Relaxed structures from a DFT study of these cases:
- Zn in place of one Rh atom in the top plane of the stepped Rh(211) surface
- Zn in place of one Rh atom 0.7 Å below the stepped Rh(211) surface
- Zn in place of one Rh atom 2.2 Å below the stepped Rh(211) surface
- Zn in place of one Rh atom 4.5 Å below the stepped Rh(211) surface

They can include metastable forms, forms that only their symmetry keeps from distorting, and reference structures, such as a clean host or a free molecule. Many lattices were held, and may come from another functional. Learned potentials proposed many of the starting structures, and made any amorphous part.

A slab (55 Rh and 1 Zn atoms), relaxed in rev-vdW-DF2 with the first 16 atoms held:
56
Lattice="8.5123 0 0 -1.7025 8.3403 0 0 0 23.6" pbc="T T F"
Rh 4.256 1.738 5.5
Rh 5.959 3.823 5.5
Rh -0.851 5.908 5.5
Rh 0.851 7.993 5.5
Rh 6.81 1.39 6.277
Rh 0 3.475 6.277
Rh 1.702 5.56 6.277
Rh 3.405 7.645 6.277
Rh 0.851 1.042 7.054
Rh 2.554 3.128 7.054
Rh 4.256 5.213 7.054
Rh 5.959 7.298 7.054
Rh 3.405 0.695 7.831
Rh 5.107 2.78 7.831
Rh 6.81 4.865 7.831
Rh 0 6.95 7.831
Rh 5.979 0.335 8.576
Rh 7.678 2.415 8.576
Rh 0.868 4.504 8.585
Rh 2.57 6.589 8.585
Rh 1.715 2.074 9.376
Rh 3.416 4.161 9.378
Rh 5.121 6.245 9.376
Rh -1.693 8.333 9.382
Rh 4.267 1.73 10.14
Rh 5.968 3.814 10.14
Rh -0.846 5.9 10.138
Rh 0.86 7.99 10.138
Rh 6.812 1.389 10.91
Rh 0.006 3.474 10.892
Rh 1.699 5.563 10.91
Rh 3.408 7.64 10.892
Rh 0.848 1.044 11.7
Rh 2.551 3.129 11.693
Rh 4.254 5.215 11.693
Rh 5.957 7.301 11.7
Rh 3.4 0.704 12.448
Rh 6.8 4.868 12.448
Rh -0.007 6.956 12.444
Rh 5.103 2.784 12.459
Rh 5.979 0.335 13.227
Rh 7.677 2.415 13.227
Rh 0.854 4.504 13.21
Rh 2.567 6.603 13.21
Rh 1.709 2.082 14.043
Rh 5.112 6.25 14.043
Rh 3.419 4.159 14.066
Rh -1.688 8.328 14.053
Rh 4.243 1.74 14.731
Rh 5.953 3.835 14.731
Rh -0.858 5.899 14.734
Rh 0.858 8.001 14.734
Rh 1.661 5.594 15.442
Zn 6.773 1.42 15.519
Rh -0.005 3.527 15.454
Rh 3.353 7.639 15.454

A slab (55 Rh and 1 Zn atoms), relaxed in rev-vdW-DF2 with the first 16 atoms held:
56
Lattice="8.5123 0 0 -1.7025 8.3403 0 0 0 23.6" pbc="T T F"
Rh 4.256 1.738 5.5
Rh 5.959 3.823 5.5
Rh -0.851 5.908 5.5
Rh 0.851 7.993 5.5
Rh 6.81 1.39 6.277
Rh 0 3.475 6.277
Rh 1.702 5.56 6.277
Rh 3.405 7.645 6.277
Rh 0.851 1.042 7.054
Rh 2.554 3.128 7.054
Rh 4.256 5.213 7.054
Rh 5.959 7.298 7.054
Rh 3.405 0.695 7.831
Rh 5.107 2.78 7.831
Rh 6.81 4.865 7.831
Rh 0 6.95 7.831
Rh 5.974 0.335 8.582
Rh 7.681 2.416 8.574
Rh 0.87 4.503 8.58
Rh 2.574 6.586 8.574
Rh 1.714 2.074 9.378
Rh 3.418 4.161 9.378
Rh 5.116 6.249 9.375
Rh -1.695 8.333 9.375
Rh 4.262 1.733 10.15
Rh 5.969 3.821 10.129
Rh -0.85 5.907 10.146
Rh 0.855 7.983 10.129
Rh 6.812 1.387 10.9
Rh 0 3.475 10.901
Rh 1.703 5.56 10.901
Rh 3.408 7.644 10.9
Rh 0.853 1.039 11.694
Rh 2.553 3.128 11.7
Rh 4.26 5.211 11.694
Rh 5.961 7.296 11.701
Rh 6.796 4.869 12.443
Rh -0.006 6.963 12.443
Rh 3.411 0.705 12.468
Rh 5.099 2.772 12.468
Rh 5.959 0.347 13.209
Rh 7.674 2.414 13.215
Rh 0.858 4.512 13.218
Rh 2.575 6.594 13.215
Rh 1.696 2.081 14.031
Rh 3.407 4.178 14.031
Rh 5.119 6.241 14.066
Rh -1.686 8.332 14.066
Rh 5.977 3.824 14.731
Rh -0.849 5.906 14.74
Rh 0.854 7.975 14.731
Zn 4.176 1.803 14.92
Rh 6.732 1.404 15.439
Rh 3.376 7.719 15.439
Rh -0.037 3.5 15.456
Rh 1.671 5.592 15.456

A slab (55 Rh and 1 Zn atoms), relaxed in rev-vdW-DF2 with the first 16 atoms held:
56
Lattice="8.5123 0 0 -1.7025 8.3403 0 0 0 23.6" pbc="T T F"
Rh 4.256 1.738 5.5
Rh 5.959 3.823 5.5
Rh -0.851 5.908 5.5
Rh 0.851 7.993 5.5
Rh 6.81 1.39 6.277
Rh 0 3.475 6.277
Rh 1.702 5.56 6.277
Rh 3.405 7.645 6.277
Rh 0.851 1.042 7.054
Rh 2.554 3.128 7.054
Rh 4.256 5.213 7.054
Rh 5.959 7.298 7.054
Rh 3.405 0.695 7.831
Rh 5.107 2.78 7.831
Rh 6.81 4.865 7.831
Rh 0 6.95 7.831
Rh 5.979 0.331 8.583
Rh 7.679 2.419 8.574
Rh 0.867 4.505 8.581
Rh 2.571 6.588 8.574
Rh 1.714 2.074 9.381
Rh 3.418 4.161 9.381
Rh 5.121 6.25 9.381
Rh -1.695 8.328 9.381
Rh 4.273 1.724 10.148
Rh 5.968 3.817 10.14
Rh -0.838 5.896 10.14
Rh 0.858 7.985 10.14
Rh 6.829 1.399 10.901
Rh 0.007 3.475 10.906
Rh 1.704 5.553 10.906
Rh 3.4 7.625 10.901
Rh 0.84 1.04 11.695
Rh 2.557 3.125 11.701
Rh 4.257 5.224 11.695
Rh 5.96 7.296 11.713
Rh 6.802 4.873 12.446
Rh -0.009 6.956 12.446
Rh 3.395 0.7 12.452
Rh 5.1 2.789 12.452
Zn 5.973 0.336 13.189
Rh 7.68 2.43 13.225
Rh 0.869 4.503 13.227
Rh 2.56 6.585 13.224
Rh 1.722 2.073 14.072
Rh 3.421 4.153 14.072
Rh 5.114 6.233 14.08
Rh -1.679 8.339 14.08
Rh 4.28 1.718 14.727
Rh 5.964 3.817 14.734
Rh -0.849 5.906 14.731
Rh 0.858 7.988 14.733
Rh 6.791 1.401 15.427
Rh 3.39 7.662 15.426
Rh -0.029 3.492 15.459
Rh 1.68 5.585 15.459

A slab (55 Rh and 1 Zn atoms), relaxed in rev-vdW-DF2 with the first 16 atoms held:
56
Lattice="8.5123 0 0 -1.7025 8.3403 0 0 0 23.6" pbc="T T F"
Rh 4.256 1.738 5.5
Rh 5.959 3.823 5.5
Rh -0.851 5.908 5.5
Rh 0.851 7.993 5.5
Rh 6.81 1.39 6.277
Rh 0 3.475 6.277
Rh 1.702 5.56 6.277
Rh 3.405 7.645 6.277
Rh 0.851 1.042 7.054
Rh 2.554 3.128 7.054
Rh 4.256 5.213 7.054
Rh 5.959 7.298 7.054
Rh 3.405 0.695 7.831
Rh 5.107 2.78 7.831
Rh 6.81 4.865 7.831
Rh 0 6.95 7.831
Rh 5.984 0.333 8.581
Rh 7.68 2.411 8.581
Rh 0.867 4.502 8.577
Rh 2.572 6.59 8.577
Rh 1.705 2.077 9.381
Rh 3.417 4.16 9.38
Rh 5.116 6.255 9.381
Rh -1.692 8.332 9.377
Rh 4.263 1.73 10.143
Rh 5.968 3.818 10.143
Rh -0.847 5.903 10.14
Rh 0.857 7.989 10.14
Zn 6.811 1.389 10.901
Rh 0.018 3.491 10.905
Rh 1.706 5.557 10.906
Rh 3.392 7.625 10.905
Rh 0.851 1.047 11.7
Rh 2.556 3.126 11.702
Rh 4.258 5.211 11.701
Rh 5.955 7.297 11.7
Rh 3.407 0.704 12.449
Rh 6.801 4.862 12.449
Rh -0.011 6.959 12.445
Rh 5.099 2.787 12.459
Rh 5.97 0.349 13.224
Rh 7.662 2.421 13.224
Rh 0.867 4.506 13.219
Rh 2.568 6.59 13.219
Rh 1.716 2.073 14.06
Rh 3.413 4.164 14.066
Rh 5.122 6.244 14.06
Rh -1.696 8.335 14.055
Rh -0.846 5.907 14.731
Rh 0.853 7.988 14.731
Rh 4.256 1.737 14.75
Rh 5.959 3.823 14.75
Rh 6.773 1.421 15.457
Rh -0.026 3.51 15.452
Rh 1.674 5.584 15.46
Rh 3.366 7.664 15.452
